Relaxed structures: I4/m Zr5Te4(110) on I41md TaAs(001)

4 cells of Zr5Te4(110) on 10 of TaAs(001), with [001] along [2-10]; the film is strained by +0.6% and −0.7% in the plane and +0.3% along its normal. The learned potential PET-MAD placed the film on the substrate, for up to three pairs of terminations. DFT then relaxed up to 6 Å on each side of the interface, with the rest of the substrate held and the rest of the film rigid, and the same atoms of each slab alone.

The interface (40 As, 40 Ta, 32 Te and 40 Zr atoms), relaxed in r2SCAN+rVV10:
152
Lattice="3.4374 6.8749 0 -13.7497 6.8749 0 0 0 38.4" pbc="T T F"
As 0.003 1.709 6.928
As -6.871 5.146 6.928
As -3.434 5.146 6.928
As 0.003 5.146 6.928
As -10.309 8.584 6.928
As -6.871 8.584 6.928
As -3.434 8.584 6.928
As 0.003 8.584 6.928
As -10.309 12.021 6.928
As -6.872 12.021 6.928
Ta -5.15 3.426 7.886
Ta -1.712 3.426 7.886
Ta -12.024 6.864 7.886
Ta -8.587 6.864 7.886
Ta -5.15 6.864 7.886
Ta -1.712 6.864 7.886
Ta 1.725 6.864 7.886
Ta -12.024 10.301 7.886
Ta -8.587 10.301 7.886
Ta -5.15 10.301 7.886
As -6.871 3.435 9.89
As -3.433 3.435 9.89
As 0.004 3.435 9.89
As -13.745 6.873 9.89
As -10.308 6.873 9.89
As -6.87 6.873 9.89
As -3.433 6.873 9.89
As 0.004 6.873 9.89
As -10.308 10.31 9.89
As -6.87 10.31 9.89
Ta -1.715 1.717 10.873
Ta -8.59 5.155 10.873
Ta -5.152 5.155 10.873
Ta -1.715 5.155 10.873
Ta 1.722 5.155 10.873
Ta -12.027 8.592 10.873
Ta -8.59 8.592 10.873
Ta -5.152 8.592 10.873
Ta -1.715 8.592 10.873
Ta -8.59 12.03 10.873
As -5.168 3.439 12.821
As -1.716 3.45 12.819
As 1.728 3.455 12.823
As -12.021 6.88 12.82
As -8.611 6.878 12.822
As -5.166 6.871 12.818
As -1.726 6.88 12.819
As 1.724 6.882 12.813
As -8.588 10.312 12.823
As -5.178 10.295 12.829
Ta -3.436 1.728 13.784
Ta 0.007 1.729 13.777
Ta -6.913 5.155 13.78
Ta -3.43 5.159 13.813
Ta -0.01 5.181 13.798
Ta -10.301 8.605 13.801
Ta -6.899 8.573 13.813
Ta -3.446 8.584 13.811
Ta -10.291 12.049 13.796
Ta -6.884 12.03 13.807
As -1.71 1.812 15.742
As -5.208 5.154 15.69
As 1.73 5.282 15.716
As -12.016 8.652 15.719
As -8.652 5.119 15.77
As -1.727 5.262 15.822
As -5.218 8.486 15.762
As -8.621 8.633 15.822
As -1.668 8.56 15.759
As -8.552 11.991 15.792
Ta 0.031 0.083 16.531
Ta -3.485 10.219 16.483
Ta -10.405 10.377 16.534
Ta -3.456 3.481 16.6
Ta 0.036 3.574 16.552
Ta -10.342 6.884 16.647
Ta -6.962 6.822 16.653
Ta -3.486 6.877 16.724
Ta 0.101 6.957 16.69
Ta -6.793 10.264 16.726
Zr 2.08 5.719 18.723
Zr -5.567 7.974 18.847
Te -4.43 5.107 18.887
Te -12.178 6.59 18.904
Te -2.745 8.625 18.902
Zr 0.556 2.464 18.981
Zr -7.37 4.43 18.964
Te -10.317 10.081 19.174
Te -2.302 1.655 19.447
Te -8.328 7.076 19.433
Te -0.626 5.119 19.545
Te -6.688 10.523 19.622
Zr -4.571 2.978 20.96
Zr -2.904 6.419 20.958
Zr -10.683 8.019 21.066
Zr -8.918 11.63 21.131
Zr -0.034 0.615 21.4
Zr 1.667 4.101 21.417
Zr -6.026 5.88 21.38
Zr -4.336 9.293 21.377
Zr -1.421 3.439 21.797
Zr -9.105 5.311 21.798
Zr 0.307 6.922 21.772
Zr -7.422 8.646 21.794
Te -2.046 8.139 23.137
Te -3.75 4.696 23.152
Te -9.784 9.806 23.207
Te -11.477 6.399 23.308
Te -1.621 1.467 23.936
Zr -6.519 3.911 23.857
Te 0.098 4.904 23.936
Te -7.636 6.623 23.936
Zr -4.8 7.348 23.857
Zr -12.534 9.067 23.857
Te -5.918 10.06 23.936
Zr -10.815 12.504 23.857
Te -5.379 3.307 26.497
Te -3.66 6.745 26.497
Te -11.395 8.464 26.497
Te -9.676 11.901 26.497
Zr -0.479 0.87 26.571
Zr 1.24 4.308 26.571
Zr -6.495 6.027 26.571
Zr -4.776 9.464 26.571
Te -1.494 3.536 27.291
Te -9.229 5.255 27.291
Te 0.224 6.974 27.291
Te -7.51 8.692 27.291
Zr -3.866 4.708 28.587
Zr -11.601 6.427 28.587
Zr -2.148 8.146 28.587
Zr -9.882 9.864 28.587
Zr 0.798 2.382 28.995
Zr -6.937 4.101 28.995
Zr 2.516 5.82 28.995
Zr -5.218 7.538 28.995
Zr -2.269 1.768 29.52
Zr -0.55 5.206 29.52
Zr -8.284 6.925 29.52
Zr -6.565 10.362 29.52
Te -4.627 2.942 30.814
Te -2.909 6.379 30.814
Te -10.643 8.098 30.814
Te -8.924 11.535 30.814
Zr -5.673 5.617 31.24
Zr -13.408 7.336 31.24
Zr -3.955 9.054 31.24
Zr -11.689 10.773 31.24
Te -0.713 3.137 31.6
Te -8.447 4.856 31.6
Te 1.006 6.574 31.6
Te -6.729 8.293 31.6

The strained slab of I4/m Zr5Te4(110) alone (32 Te and 40 Zr atoms), relaxed in r2SCAN+rVV10:
72
Lattice="3.4374 6.8749 0 -13.7497 6.8749 0 0 0 25.92" pbc="T T F"
Te -4.573 5.259 6.589
Te -12.308 6.978 6.589
Te -2.856 8.697 6.589
Te -10.589 10.415 6.589
Zr 0.362 2.792 6.941
Zr -7.371 4.512 6.941
Zr 2.081 6.229 6.941
Zr -5.654 7.947 6.941
Te -2.383 2.017 7.361
Te -0.664 5.455 7.361
Te -8.399 7.173 7.362
Te -6.679 10.61 7.36
Zr -4.704 3.175 8.679
Zr -2.985 6.613 8.679
Zr -10.72 8.332 8.679
Zr -9 11.769 8.679
Zr -0.097 0.874 9.172
Zr 1.622 4.311 9.172
Zr -6.112 6.03 9.172
Zr -4.394 9.468 9.172
Zr -1.48 3.714 9.579
Zr -9.215 5.432 9.579
Zr 0.239 7.152 9.579
Zr -7.496 8.871 9.579
Te -3.823 4.882 10.882
Te -11.557 6.601 10.882
Te -2.104 8.32 10.882
Te -9.838 10.038 10.882
Zr 1.169 2.387 11.607
Zr -6.565 4.106 11.607
Zr 2.888 5.825 11.607
Zr -4.846 7.543 11.607
Te -1.667 1.662 11.686
Te 0.052 5.099 11.686
Te -7.683 6.818 11.686
Te -5.964 10.256 11.686
Te -5.425 3.502 14.248
Te -3.707 6.94 14.248
Te -11.441 8.659 14.248
Te -9.722 12.096 14.248
Zr -0.525 1.065 14.321
Zr 1.193 4.503 14.321
Zr -6.541 6.222 14.321
Zr -4.822 9.659 14.321
Te -1.541 3.731 15.041
Te -9.275 5.45 15.041
Te 0.178 7.169 15.041
Te -7.556 8.887 15.041
Zr -3.913 4.903 16.337
Zr -11.647 6.622 16.337
Zr -2.194 8.341 16.337
Zr -9.928 10.059 16.337
Zr 0.751 2.578 16.745
Zr -6.983 4.296 16.745
Zr 2.47 6.015 16.745
Zr -5.264 7.734 16.745
Zr -2.315 1.964 17.271
Zr -0.596 5.401 17.271
Zr -8.33 7.12 17.271
Zr -6.612 10.557 17.271
Te -4.674 3.137 18.564
Te -2.955 6.574 18.564
Te -10.689 8.293 18.564
Te -8.97 11.73 18.564
Zr 0.296 0.656 18.99
Zr 2.014 4.093 18.99
Zr -5.72 5.812 18.99
Zr -4.001 9.249 18.99
Te -0.759 3.332 19.35
Te -8.494 5.051 19.35
Te 0.959 6.769 19.35
Te -6.775 8.488 19.35
